Relaxed structures: amorphous Hf30Si30Ta24Nb16 oxide

A learned potential made each cell by melting and quenching, and DFT then relaxed it at 0 K.

A cell of the glass, with its volume free (Hf9Nb5O66Si9Ta7), relaxed in r2SCAN+rVV10:
96
Lattice="10.732 0 0 0 10.732 0 0 0 10.732" pbc="T T T"
O 10.454 2.502 0.188
O 6.381 6.799 0.499
Nb 3.257 2.642 0.735
Nb 6.711 10.666 0.71
O 3.933 6.046 0.899
O 8.979 8.167 0.866
O 0.309 5.151 0.95
O 8.222 0.984 1.203
Si 0.068 3.586 1.358
Ta 5.764 5.213 1.402
O 4.517 3.613 1.623
O 3.024 0.998 1.666
O 1.88 7.183 1.724
Hf 10.607 7.064 1.78
O 6.697 9.127 1.835
O 1.464 2.964 2.12
O 7.131 4.271 2.321
O 9.63 3.482 2.448
O 5.656 0.586 2.512
O 3.898 9.104 2.524
O 8.814 6.661 2.711
Hf 3.598 7.077 2.69
Ta 8.274 8.577 2.672
O 10.3 8.864 2.885
Ta 3.996 0.118 3.075
O 5.477 6.264 3.132
Si 8.256 3.66 3.298
O 0.317 0.859 3.357
Si 1.341 2.067 3.588
O 8.472 10.307 3.679
O 2.801 5.451 3.786
O 0.235 6.129 3.782
O 7.756 2.217 3.868
O 2.74 1.432 4.191
O 7.543 7.825 4.307
O 8.492 4.666 4.515
O 1.774 9.34 4.464
Si 7.981 0.829 4.611
O 0.865 3.249 4.629
Nb 10.598 10.017 4.56
O 3.95 7.706 4.686
Hf 9.184 6.515 4.772
Ta 1.445 5.097 4.954
O 4.421 10.581 5.048
Hf 5.871 7.013 5.191
Si 2.64 8.324 5.433
O 9.352 0.851 5.494
O 9.979 8.545 5.463
O 6.823 0.44 5.647
O 1.768 7.019 5.854
O 0.845 0.526 6.107
O 5.93 8.683 6.247
Si 5.615 10.238 6.164
O 10.453 5.639 6.307
Hf 2.829 0.454 6.384
O 5.147 5.675 6.42
O 7.795 6.298 6.402
O 2.285 4.549 6.583
O 2.968 9.138 6.74
Ta 10.276 1.817 7.033
O 9.206 3.388 6.995
O 3.246 2.242 7.095
O 4.927 0.093 7.518
Nb 8.849 5.242 7.568
Hf 0.904 6.965 7.723
Si 5.35 5.365 7.976
O 0.848 2.587 8.119
O 6.77 4.446 8.082
Nb 2.54 3.573 8.232
O 0.216 8.858 8.224
O 9.554 0.79 8.34
O 9.745 6.73 8.399
O 2.314 10.692 8.475
O 4.191 4.458 8.612
O 1.383 5.335 8.791
O 5.296 6.738 8.84
O 2.375 7.634 9.129
O 7.596 7.771 9.107
Hf 4.212 0.021 9.431
O 8.752 4.704 9.447
Si 7.404 3.802 9.524
O 7.887 2.277 9.604
Hf 9.334 8.483 9.631
O 3.409 1.979 9.697
Ta 1.516 9.396 9.656
Si 6.182 7.665 9.842
O 8.069 10.208 10.03
O 5.592 9.198 10.086
Ta 9.297 1.083 10.303
O 10.671 10.338 10.424
O 2.319 4.014 10.557
O 6.283 4.21 10.566
Hf 2.087 6.101 10.593
O 0.401 7.634 10.55
O 5.443 1.029 10.688
O 3.021 9.73 10.697

A cell of the glass, with its volume free (Hf9Nb5O66Si9Ta7), relaxed in r2SCAN+rVV10:
96
Lattice="11.1451 0 0 0 11.1451 0 0 0 11.1451" pbc="T T T"
O 6.802 7.567 0.024
O 6.728 10.563 0.042
O 3.718 7.533 0.08
O 6.754 1.865 0.169
O 0.356 8.226 0.151
O 3.003 1.283 0.313
Si 9.989 7.795 0.322
O 8.823 4.481 0.643
O 8.977 9.02 0.622
O 5.878 4.418 0.664
O 10.696 2.162 0.818
O 0.429 4.953 0.779
Ta 7.12 9.048 1.113
O 2.484 9.238 1.446
O 9.872 6.759 1.618
O 0.118 10.907 1.624
O 5.23 8.911 1.733
Si 3.566 1.431 1.835
O 8.749 0.74 1.886
O 4.723 6.119 1.877
O 4.985 0.699 1.997
Si 10.325 1.02 1.975
Si 8.925 5.416 2.004
O 2.207 6.642 2.116
O 3.8 3.051 2.154
Nb 3.762 7.892 2.215
Hf 6.866 1.237 2.303
Nb 5.159 4.283 2.526
O 7.482 5.895 2.545
Ta 0.65 5.746 2.611
O 6.641 3.091 2.847
Hf 1.509 10.281 2.846
O 2.501 0.841 2.913
O 9.979 4.735 3.018
O 7.494 8.701 2.954
O 10.753 1.662 3.414
O 1.446 4.358 3.577
O 0.292 7.062 3.923
O 2.839 8.792 3.902
O 6.952 0.389 4.119
Hf 7.067 7.163 4.122
O 4.886 7.519 4.08
O 0.049 9.795 4.139
O 5.051 4.64 4.339
Hf 0.401 3.028 4.581
O 9.015 7.193 4.908
O 7.515 5.291 5.08
Si 3.662 8.009 5.105
Ta 10.782 8.351 5.226
O 10.318 4.149 5.58
Si 6.837 0.723 5.665
O 2.967 6.735 5.838
O 5.931 2.009 5.937
Hf 6.219 3.971 5.872
O 1.539 2.361 6.051
Ta 9.178 5.554 6.069
O 6.62 7.723 6.098
O 8.364 0.968 6.348
O 1.146 8.52 6.303
O 4.179 8.985 6.308
O 9.514 9.377 6.396
O 10.812 6.616 6.569
O 6.534 10.554 6.639
O 8.115 3.594 6.932
Nb 1.545 6.703 7.164
O 5.394 4.965 7.282
Ta 5.797 8.775 7.294
O 1.482 4.863 7.457
Nb 8.59 10.467 7.536
O 10.69 2.547 7.596
O 8.509 6.109 7.703
O 3.523 3.314 7.836
Nb 8.989 2.24 7.939
Ta 1.677 2.907 7.878
O 9.823 0.269 8.421
Si 4.712 4.158 8.527
O 7.594 9.09 8.464
O 5.553 7.652 8.75
O 1.889 7.438 8.817
O 7.441 0.865 8.934
O 2.293 1.38 8.898
O 5.859 3.167 9.126
Hf 7.752 7.136 9.186
O 0.731 3.465 9.597
O 4.859 0.584 9.704
O 9.08 3.207 9.656
O 4.092 5.131 9.656
O 6.823 5.508 9.754
O 2.746 10.22 9.907
Si 3.231 0.611 9.984
Si 6.411 0.705 10.186
O 9.457 7.027 10.152
Hf 7.202 3.694 10.501
Hf 2.148 8.507 10.55
Ta 10.645 3.68 10.943
Hf 5.18 6.18 10.908

A cell of the glass, with its volume free (Hf9Nb5O66Si9Ta7), relaxed in r2SCAN+rVV10:
96
Lattice="10.7242 0 0 0 10.7242 0 0 0 10.7242" pbc="T T T"
O 6.322 9.82 0.124
O 10.229 5.116 0.476
O 4.665 6.35 0.54
O 2.728 9.311 0.544
O 0.362 7.881 0.655
O 7.185 5.729 1.256
O 2.766 1.677 1.383
O 8.496 3.511 1.391
O 0.16 10.491 1.383
O 6.971 1.265 1.677
Ta 1.414 9.072 1.824
Nb 6.465 10.107 1.909
Ta 9.192 5.399 1.953
O 2.494 4.563 2.181
Nb 3.687 5.943 2.178
O 8.806 7.206 2.331
O 8.317 9.805 2.274
O 6.057 8.288 2.393
Si 7.855 2.352 2.459
O 2.6 7.533 2.521
O 5.261 5.349 2.912
O 9.25 1.837 3.053
O 4.975 0.065 3.179
Hf 6.766 6.632 3.196
Hf 3.026 1.24 3.252
O 10.585 5.087 3.266
O 2.084 10.152 3.255
O 0.299 8.248 3.394
Nb 9.257 8.902 3.615
O 6.919 2.839 3.71
O 1.408 2.36 3.775
O 4.291 2.623 3.904
O 8.207 5.174 3.873
Hf 1.698 4.401 4.099
O 3.195 5.894 4.293
Hf 10.342 1.552 4.626
Hf 2.165 7.818 4.614
O 3.967 8.731 4.638
O 9.823 10.319 4.614
Si 5.652 2.836 4.73
O 6.848 9.603 4.699
O 8.384 7.575 4.76
O 5.761 6.943 4.942
Ta 5.008 10.152 5.056
Ta 9.62 5.399 5.192
O 0.737 6.268 5.232
O 3.296 0.47 5.343
O 10.72 3.766 5.419
O 5.534 4.154 5.621
O 1.346 9.26 5.825
O 5.828 1.533 5.888
O 8.933 1.955 5.906
O 2.556 3.953 5.916
Nb 6.919 8.065 6.093
Hf 4.452 5.716 6.156
O 0.994 1.265 6.266
Si 1.998 10.686 6.261
O 2.759 7.044 6.533
O 8.553 4.497 6.624
O 9.639 6.648 6.715
O 5.461 9.116 6.737
O 6.5 6.4 7.123
Si 8.796 2.943 7.152
Ta 1.293 3.298 7.173
Hf 0.922 6.887 7.394
Si 6.127 1.714 7.576
O 7.834 8.441 7.727
O 2.699 10.41 7.658
O 7.507 2.463 7.95
O 1.058 5.031 7.941
O 4.13 5.151 8.023
O 10.141 2.885 8.12
O 6.218 0.273 8.249
O 5.03 2.697 8.189
O 2.37 2.442 8.313
Hf 8.215 6.206 8.268
O 1.33 8.343 8.925
Si 4.722 4.052 9.025
Hf 6.287 9.156 8.958
O 9.927 7.056 9.077
O 4.391 8.646 9.116
O 8.63 4.565 9.306
Nb 2.969 9.785 9.405
O 6.039 4.67 9.772
O 6.896 7.123 9.76
O 9.851 9.639 9.838
O 1.213 0.521 9.887
O 3.785 0.66 9.874
Si 10.677 8.224 9.867
O 3.726 3.606 10.237
Ta 2.534 2.121 10.319
Ta 9.741 3.394 10.286
O 9.456 1.484 10.508
O 0.86 3.124 10.451
Si 10.483 0.232 10.587
Si 6.171 5.992 10.717

A cell of the glass, with its volume free (Hf9Nb4O66Si9Ta8), relaxed in r2SCAN+rVV10:
96
Lattice="11.1854 0 0 0 11.1854 0 0 0 11.1854" pbc="T T T"
O 10.34 3.803 0.475
O 2.486 3.423 0.55
O 3.255 6.466 0.714
Si 2.349 1.795 0.793
O 8.739 8.75 0.845
Ta 6.77 8.995 0.764
Si 7.161 1.394 0.913
O 7.091 4.637 0.937
O 4.745 8.955 0.963
O 2.161 9.933 1.128
O 5.713 2.104 1.208
O 9.794 6.176 1.184
O 0.935 1.041 1.295
Ta 3.152 8.202 1.447
O 7.183 11.084 1.537
Hf 8.779 4.15 1.705
Ta 10.087 8.028 1.869
O 3.37 1.363 1.973
O 8.186 2.156 2.044
O 0.937 7.453 1.963
O 10.86 9.828 2.02
Si 0.994 10.746 2.022
Si 4.764 1.972 2.545
O 6.645 8.582 2.615
O 3.222 7.896 3.222
O 4.394 3.34 3.327
O 9.28 7.774 3.529
O 1.444 10.918 3.541
Hf 7.509 0.947 3.629
O 5.565 0.995 3.57
O 8.818 4.548 3.58
O 2.632 5.268 3.749
Nb 1.503 6.72 3.65
O 11.11 5.968 4.122
O 8.266 10.517 4.247
Hf 7.498 8.7 4.336
O 2.887 1.629 4.73
Ta 2.966 3.547 4.703
Si 2.395 0.104 4.776
O 3.634 10.249 4.762
Hf 9.237 5.761 4.989
O 1.164 8.106 5.024
O 7.464 6.822 5.131
O 1.168 3.661 5.197
O 7.729 2.001 5.284
O 5.725 8.627 5.425
Si 4.467 9.504 5.923
O 7.857 4.543 6.093
O 1.519 11.047 6.124
Si 7.38 3.042 6.421
O 3.44 3.942 6.441
O 8.287 9.003 6.389
O 10.334 4.751 6.468
O 5.057 6.156 6.757
Ta 1.675 7.885 6.773
O 3.421 8.525 6.754
O 10.222 0.224 6.897
O 1.755 6.096 6.95
Nb 6.67 7.07 6.96
O 4.942 10.586 7.004
O 5.888 2.969 7.083
Hf 1.047 4.101 7.176
Si 0.608 0.595 7.261
O 8.744 6.607 7.295
O 0.798 2.168 7.438
Ta 8.798 10.346 7.51
O 8.264 2.902 7.856
Nb 8.951 4.863 7.939
O 7.33 0.159 8.015
Hf 4.729 4.564 7.982
O 0.325 8.401 7.968
O 6.22 8.44 8.131
O 6.793 5.519 8.306
O 1.011 11.022 8.611
O 2.7 4.278 8.848
O 10.788 4.553 8.799
Ta 5.336 10.162 8.859
Hf 6.623 1.966 9.003
O 9.464 9.561 9.063
O 5.075 0.799 9.248
Si 10.715 8.562 9.409
O 3.66 9.529 9.483
O 5.725 3.61 9.631
O 4.519 5.712 9.812
O 8.616 5.041 9.9
O 10.159 7.16 9.915
Hf 2.054 10.466 10.135
O 6.541 9.993 10.323
Hf 6.571 5.466 10.424
O 0.556 9.131 10.499
O 2.659 1.084 10.585
O 7.695 1.689 10.633
Nb 2.887 4.966 10.643
Ta 10.504 5.357 10.606
O 1.199 5.725 10.568
O 6.671 7.319 11.101

A cell of the glass, with its volume free (Hf9Nb5O66Si9Ta7), relaxed in r2SCAN+rVV10:
96
Lattice="10.9461 0 0 0 10.9461 0 0 0 10.9461" pbc="T T T"
O 10.546 6.859 0.157
Ta 10.851 2.211 0.265
O 10.744 4.204 0.725
O 6.431 2.917 0.887
Hf 1.344 5.579 0.958
O 4.013 8.158 0.996
O 1.534 1.355 1.086
O 8.212 10.315 1.412
O 3.712 5.78 1.451
O 0.992 9.585 1.548
O 8.146 4.651 1.59
Nb 5.503 4.247 1.836
O 4 3.114 1.878
O 5.97 6.409 2.029
O 8.358 7.621 2.072
Si 3.443 7.248 2.24
O 10.278 2.29 2.314
O 1.59 4.124 2.411
Ta 9.682 4.251 2.424
Nb 1.886 0.168 2.458
O 1.808 6.986 2.465
Si 8.248 9.191 2.545
O 3.59 10.493 2.58
Si 7.024 7.189 2.946
Si 2.867 3.365 3.038
O 10.483 5.872 2.968
O 6.662 8.864 3.135
O 6.282 4.071 3.487
O 2.475 1.878 3.646
O 4.019 7.835 3.59
O 9.364 9.488 3.618
O 0.547 0.245 3.905
O 3.597 4.364 4.071
O 9.142 3.499 4.172
Hf 4.742 9.668 4.155
Ta 0.686 6.799 4.259
Nb 10.209 1.862 4.358
O 7.339 6.559 4.382
O 1.227 8.589 4.445
O 6.367 10.814 4.898
Hf 10.59 9.586 5.201
O 9.281 0.559 5.279
Hf 6.893 4.729 5.293
O 1.554 5.569 5.252
O 3.446 10.603 5.298
O 10.2 7.357 5.447
O 0.512 2.393 5.517
O 5.153 8.383 5.692
Hf 2.293 1.198 5.77
Hf 3.317 4.698 6.009
O 3.367 2.734 6.201
O 6.51 3.043 6.233
O 5.243 5.48 6.171
O 8.805 9.15 6.344
Nb 7.569 10.669 6.265
O 8.507 5.323 6.42
O 0.92 10.511 6.535
Ta 8.664 7.118 6.829
O 3.207 6.622 6.956
Nb 4.949 7.409 7.157
O 7.871 1.222 7.39
O 6.866 7.195 7.454
O 6.526 9.818 7.508
Si 6.666 2.292 7.623
O 2.814 0.745 7.85
O 2.356 4.381 7.946
Hf 2.162 9.676 7.93
O 5.392 1.36 8.024
O 1.225 7.965 8.017
O 4.12 8.941 8.164
O 9.448 7.252 8.494
Hf 2.106 6.346 8.748
Si 3.994 1.25 8.853
O 6.932 3.294 8.857
O 0.26 5.5 9.035
Si 2.255 3.526 9.333
O 4.211 6.556 9.314
Hf 5.857 9.936 9.359
O 3.589 2.645 9.52
O 0.928 2.624 9.656
Si 9.936 6.209 9.703
O 1.408 9.987 9.744
O 4.342 0.114 9.95
O 7.571 10.773 9.921
O 8.595 5.368 9.968
O 6.206 8.225 10.322
O 2.356 4.726 10.417
Ta 7.564 3.868 10.533
O 9.681 9.11 10.477
O 1.902 7.311 10.63
O 9.015 2.716 10.684
O 10.086 0.534 10.905
O 5.953 5.132 10.897
Ta 5.076 6.878 10.929
Ta 0.598 8.754 10.868
Si 8.826 10.439 10.851

A cell of the glass, with its volume free (Hf9Nb5O66Si9Ta7), relaxed in r2SCAN+rVV10:
96
Lattice="11.3043 0 0 0 11.3043 0 0 0 11.3043" pbc="T T T"
Hf 2.109 0.596 0.067
O 6.627 6.944 0.146
O 4.377 9.04 0.264
O 7.541 4.476 0.51
Si 6.248 5.431 0.469
Nb 9.864 0.66 0.623
Si 7.441 8.214 0.655
O 8.915 2.441 1.028
O 9.76 10.212 1.119
O 8.882 7.779 1.271
O 2.757 1.8 1.632
O 6.583 8.925 1.862
O 5.626 5.407 1.986
Ta 4.749 9.475 1.982
O 2.933 10.635 1.98
O 5.217 2.609 2.222
O 10.507 1.209 2.484
O 0.076 4.178 2.465
Ta 9.946 8.738 2.54
O 5.297 11.249 2.507
O 0.499 8.925 2.607
Hf 9.742 3.06 2.678
Nb 3.921 1.207 2.908
O 3.137 4.389 2.857
Nb 4.939 4.155 3.194
O 3.81 8.602 3.431
Hf 1.945 9.931 3.613
Ta 1.392 4.592 3.734
O 9.824 7.197 3.705
O 9.176 10.011 3.674
O 2.151 6.509 3.866
O 8.686 1.925 4.052
O 9.198 4.576 4.17
O 2.77 0.403 4.332
O 0.345 11.011 4.412
Nb 9.834 0.324 4.54
O 4.347 2.387 4.535
O 1.689 2.959 4.479
O 6.282 3.922 4.7
O 4.586 5.739 4.69
Si 9.027 6.179 4.679
O 7.427 6.52 4.682
Ta 3.338 7.227 5.077
O 0.397 5.213 5.256
O 10.75 1.941 5.439
O 2.419 9.056 5.46
Hf 1.407 1.307 5.689
Hf 8.961 3.162 5.734
Ta 6.211 5.634 5.893
Ta 5.554 2.425 6.074
O 9.599 6.463 6.205
O 9.178 11.215 6.195
O 5.311 0.472 6.284
O 5.145 7.496 6.318
O 7.388 2.153 6.4
O 7.887 4.708 6.455
O 2.304 6.591 6.491
O 0.209 8.443 6.592
Nb 0.28 6.533 6.697
Si 1.511 9.405 6.873
O 1.25 10.975 6.876
O 5.304 4.172 7.028
O 2.303 2.243 7.175
O 10.086 3.868 7.273
O 6.722 6.323 7.693
Si 5.828 7.698 7.841
Si 5.479 0.392 7.925
O 5.072 2.011 8.034
O 6.991 8.811 8.065
O 2.298 8.858 8.14
Hf 8.93 0.17 8.233
Hf 8.801 5.446 8.187
O 10.342 1.564 8.312
O 11.035 6.013 8.302
O 7.005 0.272 8.39
Si 10.646 3.111 8.624
Si 2.329 2.748 8.714
O 4.529 10.712 8.736
O 9.379 9.687 8.809
O 0.859 3.378 9.03
O 3.424 3.912 8.959
O 7.273 4.19 8.985
O 4.742 7.709 8.985
Ta 5.324 3.756 9.171
O 8.702 7.122 9.234
Si 8.2 8.647 9.193
Hf 3.574 9.249 9.592
O 9.632 3.841 9.685
O 2.649 1.592 9.81
O 8.758 0.974 10.354
O 6.002 2.458 10.351
Hf 7.936 2.971 10.569
O 5.187 5.001 10.626
O 7.618 9.141 10.646
O 2.163 10.138 10.665
O 0.187 0.975 11.186
